Relaxed structures: amorphous Al53Si39B8 oxynitride with 34% N

A learned potential made each cell by melting and quenching, and DFT then relaxed it at 0 K.

A cell of the glass, with its volume free (Al21B3N20O38Si16), relaxed in r2SCAN+rVV10:
98
Lattice="10.4906 0 0 0 10.4906 0 0 0 10.4906" pbc="T T T"
N 4.987 2.397 0.012
O 8.118 0.536 0.359
N 9.535 2.718 0.364
O 5.86 10.211 0.454
Si 9.649 1.078 0.592
Al 6.493 1.423 0.606
Si 5.57 3.912 0.715
O 2.688 3.436 0.77
Al 3.401 1.644 0.9
O 8.562 8.446 1
Al 5.079 8.763 1.023
O 7.057 3.257 1.081
Al 1.297 4.924 1.312
O 7.991 5.588 1.357
N 2.33 6.689 1.364
O 2.172 0.565 1.481
Al 7.341 9.775 1.515
Al 8.736 3.857 1.64
O 10.125 0.624 2.105
B 3.336 3.638 2.107
N 4.732 4.45 2.108
Al 7.889 7.2 2.225
O 6.806 0.966 2.347
O 10.362 4.423 2.291
N 6.426 8.319 2.342
O 3.98 9.131 2.378
Al 3.623 5.865 2.519
Si 1.152 0.271 2.658
N 3.681 2.313 2.732
Al 2.582 8.104 2.7
O 2.419 4.527 2.793
O 8.66 2.925 3.233
N 1.246 9.168 3.27
Si 7.466 1.77 3.599
Al 5.113 8.409 3.678
O 8.603 7.205 3.788
N 1.514 1.522 3.907
B 2.798 2.183 3.887
Al 4.88 3.433 3.859
Al 10.197 3.657 3.943
N 3.881 7 3.896
O 8.269 0.497 4.188
N 6.317 2.531 4.493
O 3.372 2.943 4.937
O 0.177 4.941 4.932
Si 1.014 8.994 4.943
B 0.621 1.267 5.02
O 5.358 4.721 5.202
Si 8.999 7.46 5.314
O 5.46 8.973 5.276
N 0.159 10.453 5.337
O 10.286 2.358 5.428
Si 8.977 0.001 5.515
N 0.248 7.552 5.455
Al 4.194 6.173 5.678
O 2.416 9.151 5.731
Si 6.436 3.461 5.934
Si 0.927 5.994 5.885
O 8.497 8.974 5.898
O 2.495 5.785 6.018
N 8.122 3.664 6.358
O 8.277 6.515 6.37
O 2.68 1.188 6.643
Al 3.669 2.596 6.699
Si 9.151 2.385 6.811
N 8.503 0.837 6.895
Si 5.26 8.643 6.867
Si 2.698 10.116 7.013
N 5.458 2.841 7.151
Al 8.823 5.147 7.241
N 4.995 6.976 7.171
O 0.143 5.641 7.34
O 4.121 9.637 7.531
Al 8.011 9.736 7.667
O 6.471 9.127 7.809
O 10.162 2.723 8.07
O 1.546 9.912 8.13
O 3.271 3.495 8.265
Al 5.025 3.399 8.798
O 9.003 9.079 8.858
N 8.632 4.655 8.995
Al 0.659 6.053 8.994
O 2.192 6.804 9.038
Al 5.419 6.794 8.978
Al 2.142 3.162 9.538
Si 9.835 3.603 9.466
O 7.297 7.122 9.597
O 2.46 1.358 9.718
Si 1.61 10.379 9.679
N 5.704 4.906 9.776
N 0.833 4.432 9.884
O 9.992 6.929 9.948
Si 8.761 7.938 9.913
O 0.111 0.297 10.065
Al 7.496 5.434 10.093
Si 2.8 7.526 10.33
N 4.481 7.597 10.304
O 2.194 9.071 10.457

A cell of the glass, with its volume free (Al22B4N20O39Si15), relaxed in r2SCAN+rVV10:
100
Lattice="10.3474 0 0 0 10.3474 0 0 0 10.3474" pbc="T T T"
Al 10.177 1.062 0.003
Al 2.366 0.085 0.063
O 4.037 0.498 0.217
O 1.42 6.856 0.285
N 0.756 9.733 0.823
O 6.389 0.467 0.912
Si 6.005 6.95 0.934
O 4.779 5.903 0.956
O 3.881 2.998 1.117
O 6.468 3.111 1.128
Al 5.135 1.727 1.292
O 9.682 4.427 1.33
O 5.513 8.494 1.343
Al 7.665 4.563 1.738
Al 3.767 4.731 1.817
O 10.078 1.548 1.898
Al 1.233 6.694 2.165
N 2.03 5.1 2.445
N 7.062 6.316 2.362
Al 6.2 9.816 2.356
Al 0.718 0.176 2.48
O 2.326 0.886 2.516
O 9.84 7.058 2.479
Al 9.861 3.159 2.559
O 2.293 8.051 2.596
O 4.92 0.749 2.861
N 7.766 9.112 2.926
O 8.225 3.557 3.103
Si 8.392 7.494 3.065
N 4.766 4.686 3.463
Si 3.454 0.963 3.708
B 1.654 4.631 3.688
O 0.54 3.712 3.883
Si 5.929 5.887 3.86
O 0.598 9.552 3.95
Si 2.098 8.648 4.082
O 5.289 7.34 4.218
Si 7.803 9.409 4.609
N 3.501 2.333 4.667
Si 3.835 3.999 4.723
N 3.185 9.882 4.654
Al 7.65 3.663 4.777
N 8.562 7.819 4.907
O 8.855 0.296 5.018
O 6.744 2.198 4.971
N 2.266 4.8 4.998
N 7.07 5.345 4.988
N 1.458 7.552 5.169
N 6.301 9.818 5.275
Al 10.291 8.517 5.398
Al 5.136 8.35 5.646
O 9.174 3.008 5.663
Al 0.67 3.761 5.733
Si 6.221 1.039 5.942
Si 8.992 1.444 6.169
Al 1.838 6.165 6.206
Al 7.594 6.639 6.193
B 3.142 9.869 6.158
O 4.367 4.1 6.279
O 0.174 5.355 6.557
Al 3.561 2.306 6.656
N 3.686 8.703 6.692
O 6.03 7.334 6.833
O 2.609 0.604 6.882
O 5.015 1.343 6.872
O 1.716 2.942 6.872
O 0.024 9.052 7.04
O 7.598 1.156 7.08
O 10.167 1.219 7.142
O 7.989 8.463 7.599
B 9.682 5.42 7.728
N 8.309 5.696 7.654
Al 1.358 1.469 7.783
Al 4.189 4.693 7.928
N 2.66 6.152 8.029
Al 3.347 7.98 8.274
Si 9.317 9.046 8.267
O 3.722 3.056 8.448
Al 6.406 8.187 8.39
O 5.737 5.047 8.519
Si 7.517 0.788 8.78
O 6.335 10.01 8.797
N 0.041 5.122 8.989
Si 7.165 5.625 8.968
N 8.972 0.091 9.242
O 4.748 8.281 9.235
O 6.906 2.206 9.285
O 9.98 7.967 9.308
O 2.192 8.922 9.302
Si 1.632 5.637 9.377
N 1.595 1.523 9.618
O 9.54 2.601 9.801
N 6.95 7.061 9.852
Al 2.872 2.852 9.964
Si 9.498 4.145 10.066
N 7.773 4.447 10.104
B 7.013 3.173 10.214
O 2.378 4.519 10.213
Si 0.886 8.385 10.187
Al 5.311 9.677 10.238

A cell of the glass, with its volume free (Al21B3N20O38Si16), relaxed in r2SCAN+rVV10:
98
Lattice="10.4706 0 0 0 10.4706 0 0 0 10.4706" pbc="T T T"
O 5.638 6.758 0.139
O 7.97 0.031 0.184
O 7.889 2.553 0.243
Al 1.006 8.937 0.177
O 9.809 8.492 0.34
Si 8.279 8.912 0.275
O 4.402 3.916 0.842
O 10.07 3.298 0.977
N 4.998 0.478 1.051
O 2.527 9.112 1.146
Al 4.269 9.263 1.087
Si 0.645 4.552 1.224
O 2.088 1.258 1.275
Si 6.327 7.143 1.614
N 7.316 8.522 1.634
Al 8.398 2.609 2.027
N 10.32 5.844 2
N 2.046 4.465 2.197
N 7.158 5.836 2.224
Si 3.644 3.929 2.276
O 0.368 9.726 2.438
Al 1.984 10.39 2.43
Al 5.449 1.422 2.497
N 5.048 8.146 2.464
O 6.596 2.75 2.572
O 8.938 1.143 2.738
Si 8.818 5.625 2.679
N 3.927 2.399 3.1
O 8.551 4.053 3.125
Al 1.37 5.975 3.123
Si 6.513 9.108 3.096
Al 6.573 4.385 3.238
O 4.713 4.94 3.175
O 2.672 7.079 3.153
O 6.159 0.148 3.47
Si 9.964 0.162 3.472
Si 3.691 8.182 3.593
O 3.177 9.709 3.619
O 0.737 1.022 4.134
O 8.937 6.397 4.173
B 3.374 2.101 4.272
N 6.944 8.281 4.486
O 9.269 9.706 4.62
N 0.793 5.822 4.804
Al 4.643 5.56 4.881
B 9.936 5.878 5.06
O 4.299 7.605 5.108
N 6.471 4.965 5.191
Al 7.523 6.651 5.304
N 2.954 1.906 5.511
Si 7.999 9.176 5.526
Al 1.169 1.579 5.721
N 3.404 4.743 5.767
B 6.768 3.658 5.967
Al 1.653 4.887 6.05
O 0.407 3.225 6.184
O 8.06 3.224 6.222
O 9.314 5.37 6.183
O 7.529 0.024 6.343
Al 3.92 3.169 6.413
N 5.751 2.696 6.478
N 8.2 7.799 6.563
Si 4.24 8.483 6.588
O 4.867 9.944 6.656
Si 9.434 3.849 6.822
Al 6.09 0.771 6.853
O 0.969 0.432 7.01
O 2.652 8.38 7.012
N 1.584 5.433 7.797
O 4.814 7.435 7.754
O 10 9.148 7.916
Al 1.444 9.321 8.008
Si 8.849 7.966 8.095
O 3.794 3.266 8.187
Al 10.175 0.417 8.289
Al 5.558 3.014 8.38
Al 2.765 6.839 8.368
N 9.615 4.168 8.461
N 8.942 1.587 8.641
Si 0.156 5.475 8.744
O 9.754 6.779 8.694
N 6.1 1.217 8.867
Al 2.471 4.181 9.038
O 6.179 4.395 9.129
Al 5.873 7.899 9.146
O 3.449 0.923 9.343
O 1.778 7.995 9.265
N 7.627 8.282 9.254
O 3.537 5.631 9.441
N 1.004 0.002 9.562
O 1.558 2.721 9.567
Si 7.683 1.259 9.683
Al 9.502 2.948 9.769
O 4.848 9.206 9.782
Si 4.892 0.458 9.877
Si 2.016 1.247 10.128
O 0.982 5.126 10.169
Al 5.031 5.093 10.189

A cell of the glass, with its volume free (Al21B3N20O38Si16), relaxed in r2SCAN+rVV10:
98
Lattice="10.2397 0 0 0 10.2397 0 0 0 10.2397" pbc="T T T"
Al 7.592 5.78 0.052
O 7.414 7.647 0.142
N 8.091 3.969 0.21
Si 10.151 7.419 0.235
O 0.261 10.166 0.659
Al 2.201 3.04 0.868
O 5.658 10.214 0.885
O 4.407 7.198 1.44
O 0.909 2.58 1.861
O 3.562 3.174 1.896
O 7.363 5.964 1.854
N 9.679 7.943 1.854
N 7.585 1.843 1.963
Al 7.514 3.746 1.989
Al 7.659 7.765 2.025
Al 9.431 9.891 1.997
Si 6.403 0.651 2.105
O 7.643 9.572 2.28
O 2.015 7.388 2.502
N 5.917 4.124 2.811
Si 3.58 7.538 2.794
O 0.313 5.528 2.943
Al 5.858 5.919 2.897
Si 0.491 7.101 2.947
Si 4.718 2.957 3.047
O 2.318 0.73 3.246
N 5.254 1.284 3.249
Si 1.02 1.702 3.19
N 9.843 0.829 3.304
Si 8.531 1.895 3.349
O 8.834 3.542 3.314
O 3.782 9.033 3.349
O 6.611 7.506 3.535
O 4.25 6.354 3.763
B 3.195 10.162 3.914
Al 10.118 4.39 4.159
O 1.061 2.943 4.367
O 0.266 7.686 4.436
O 7.824 1.704 4.779
N 4.221 3.136 4.756
Al 6.559 8.474 5.036
Al 4.979 1.283 5.127
O 2.317 5.119 5.328
N 3.419 0.09 5.368
Al 2.502 3.372 5.36
N 8.329 9.072 5.358
Al 3.822 6.188 5.549
O 6.189 10.212 5.509
O 9.85 5.359 5.633
O 2.611 7.522 5.631
Si 9.962 8.783 5.553
O 0.63 10.092 5.636
Si 7.785 0.41 5.756
Al 5.625 3.926 5.949
O 7.151 4.71 5.864
Al 1.11 6.351 6.049
N 5.083 7.846 6.019
Si 3.624 8.755 6.152
Al 1.853 0.471 6.677
O 5.549 2.262 6.663
O 2.028 2.299 6.831
Al 8.436 5.369 6.836
O 0.233 7.83 6.84
N 4.762 5.351 7.02
O 8.347 0.958 7.112
Al 5.793 6.936 7.483
O 1.575 5.736 7.628
N 2.744 9.151 7.594
N 7.636 6.975 7.711
O 9.165 4.372 8.064
O 0.796 0.089 8.308
Si 5.136 2.008 8.275
Al 1.037 8.529 8.297
N 4.609 0.429 8.387
Al 2.193 2.926 8.485
N 3.965 3.219 8.689
Si 4.612 4.772 8.66
B 3.522 9.792 8.652
Al 8.005 1.24 8.751
Si 7.947 8.16 8.878
O 7.297 9.692 8.935
O 5.165 7.788 8.961
N 6.58 2.329 9.126
Si 1.744 5.695 9.19
O 9.563 8.4 9.229
N 9.575 2.018 9.39
Si 9.553 3.725 9.489
N 6.099 4.877 9.472
O 3.446 5.743 9.458
B 6.863 3.633 9.629
Al 5.54 9.55 9.568
Si 0.551 0.938 9.701
N 1.215 4.13 9.724
O 2.027 1.707 9.816
N 1.521 7.3 9.83
O 3.476 9.255 9.93
Al 3.699 7.495 10.062
O 9.429 6.028 10.187

A cell of the glass, with its volume free (Al22B3N19O39Si15), relaxed in r2SCAN+rVV10:
98
Lattice="10.2927 0 0 0 10.2927 0 0 0 10.2927" pbc="T T T"
O 6.329 3.072 0.018
O 3.239 9.914 0.029
Al 4.285 0.998 0.427
N 8.571 2.134 0.417
Si 10.259 2.267 0.448
N 3.609 2.678 0.428
Al 4.853 4.023 0.358
N 0.95 8.626 0.406
N 0.843 0.877 0.831
N 3.743 7.059 1.014
Al 2.721 8.539 1.037
O 8.027 4.805 1.12
Si 7.541 3.259 1.162
Al 9.693 5.122 1.186
O 8.603 8.142 1.276
O 0.197 3.527 1.556
Al 5.845 9.127 1.709
Si 0.782 9.827 1.881
N 5.041 4.854 1.999
N 4.92 0.431 2.093
O 2.396 5.044 2.244
Si 3.727 5.892 2.343
O 5.883 7.638 2.538
N 2.252 9.286 2.63
O 7.268 9.91 2.609
N 6.895 2.881 2.727
O 10.274 5.737 2.712
Si 8.536 8.827 2.728
Al 1.116 4.18 2.937
Al 6.347 1.132 3.151
N 9.92 9.715 3.158
Al 3.444 0.247 3.295
Si 5.843 4.141 3.283
N 8.434 7.595 3.87
Si 9.731 6.533 4.032
N 3.859 6.552 4.036
Si 5.538 7.058 3.969
O 2.82 1.64 4.116
O 6.411 5.579 4.214
O 4.067 9.332 4.419
N 1.089 3.382 4.521
O 4.989 3.518 4.499
O 0.683 7.544 4.525
Al 2.553 8.342 4.55
Si 0.066 9.209 4.832
O 6.009 0.924 4.944
B 1.925 2.323 4.86
O 9.463 5.334 5.036
O 6.075 8.114 5.114
O 1.521 9.687 5.241
Al 7.818 8.134 5.533
Al 5.688 2.524 5.74
Al 5.182 9.677 5.761
Al 0.325 4.379 5.905
O 7.282 3.497 5.965
Al 6.798 5.278 6.017
Al 3.536 5.767 5.965
N 9.118 9.322 6.016
O 2.964 7.509 6.274
O 1.874 1.957 6.353
O 7.833 6.672 6.449
O 1.99 5.005 6.53
O 9.579 2.844 6.633
B 8.196 2.821 6.836
O 3.87 10.279 6.773
N 5.16 5.463 6.887
O 4.491 2.481 6.979
Si 3.308 1.41 7.096
O 6.11 9.256 7.258
O 10.044 5.141 7.58
Al 0.497 2.007 7.698
O 7.612 2.099 7.78
Si 2.678 7.997 7.798
Al 9.202 9.562 7.844
Al 8.666 6.152 7.899
B 5.801 5.4 8.146
O 1.867 9.294 8.084
O 7.182 5.189 8.232
Al 1.366 5.13 8.319
O 0.046 0.498 8.4
O 1.6 6.924 8.547
O 2.609 1.513 8.603
O 4.034 7.728 8.636
N 9.236 7.733 8.779
Si 6.195 9.63 8.804
O 2.84 4.441 8.978
N 7.844 10.015 9.09
N 0.74 2.994 9.318
O 5.578 0.74 9.441
Al 7.341 1.589 9.426
O 5.226 5.583 9.508
Al 1.546 10.263 9.528
Si 2.474 2.976 9.554
Si 0.399 7.411 9.67
Si 4.763 7.14 9.962
Al 8.012 8.433 10.011
N 6.052 8.37 10.118
O 0.236 5.872 10.185

A cell of the glass, with its volume free (Al21B3N20O38Si16), relaxed in r2SCAN+rVV10:
98
Lattice="10.5297 0 0 0 10.5297 0 0 0 10.5297" pbc="T T T"
Al 2.718 0.499 0.042
N 8.028 4.458 0.14
N 4.469 0.925 0.357
Al 7.227 2.751 0.589
Al 2.036 3.132 0.822
O 3.748 3.759 0.78
O 0.46 4.091 0.939
N 1.636 9.82 0.969
O 9.19 10.277 1.086
O 5.104 7.573 1.297
O 8.714 2.277 1.491
Al 7.921 5.842 1.481
Al 4.515 2.072 1.714
O 6.159 2.61 2.007
Si 9.44 0.985 2.087
O 2.718 2.099 2.147
N 9.645 6.281 2.07
Si 0.302 5.094 2.31
O 1.879 5.499 2.413
Si 1.673 9.191 2.508
O 6.666 5.694 2.634
O 0.288 1.641 2.721
Si 4.535 7.802 2.762
N 2.847 8.006 2.814
B 9.62 7.496 2.868
N 0.182 8.508 3.131
O 4.523 1.073 3.36
Si 2.695 6.444 3.477
O 9.023 0.249 3.55
Si 2.887 1.244 3.598
N 4.37 6.307 3.639
N 8.446 7.985 3.613
O 2.136 10.357 3.604
N 10.515 4.158 3.7
O 5.519 8.827 3.671
Al 6.426 2.702 3.764
O 7.809 3.743 3.948
Si 5.779 5.397 4.019
Si 0.538 2.541 4.071
Si 9.488 9.242 4.055
O 5.254 3.877 4.275
O 6.954 1.191 4.529
Al 6.894 7.872 4.588
N 2.101 2.281 4.69
Si 9.149 3.921 4.707
Al 5.67 10.451 4.654
O 1.809 6.293 4.839
Al 8.599 0.912 5.304
N 9.797 2.399 5.317
N 6.612 6.199 5.314
O 9.439 9.683 5.629
O 6.813 9.255 5.731
O 4.607 0.701 5.791
O 9.1 4.697 6.199
Al 2.377 2.699 6.445
Si 1.801 5.869 6.36
O 1.365 4.285 6.601
Al 7.757 5.876 6.676
O 8.208 0.658 7.028
Al 10.307 3.317 6.985
O 3.257 6.133 7.039
Al 8.141 9.362 6.984
Si 5.058 1.59 7.075
O 0.759 6.767 7.222
N 6.416 2.664 7.268
O 3.881 2.759 7.257
O 8.391 7.413 7.329
O 1.06 1.96 7.352
N 5.098 0.386 8.25
Al 7.834 1.934 8.164
Al 5.695 3.957 8.27
O 7.174 5.138 8.338
Si 3.577 6.27 8.63
N 9.597 2.78 8.661
Al 4.264 9.387 8.743
Si 0.665 6.594 8.834
Si 0.491 1.618 8.89
O 4.56 7.586 8.862
O 8.092 9.299 8.852
N 10.369 0.118 9.119
Al 8.64 7.684 9.076
O 2.599 9.71 9.138
N 4.392 4.954 9.156
O 10.18 5.422 9.167
O 2.164 6.52 9.431
O 10.442 7.907 9.477
B 7.517 5.411 9.694
Si 5.719 0.53 9.836
Al 8.749 0.027 9.942
N 7.312 1.258 9.877
Al 0.929 9.414 9.875
N 1.691 2.01 10.015
O 5.74 3.364 10.049
O 5.722 9.391 10.003
Al 9.737 3.994 10.096
N 7.448 6.783 10.23
B 4.552 4.075 10.259
Al 5.812 7.71 10.31
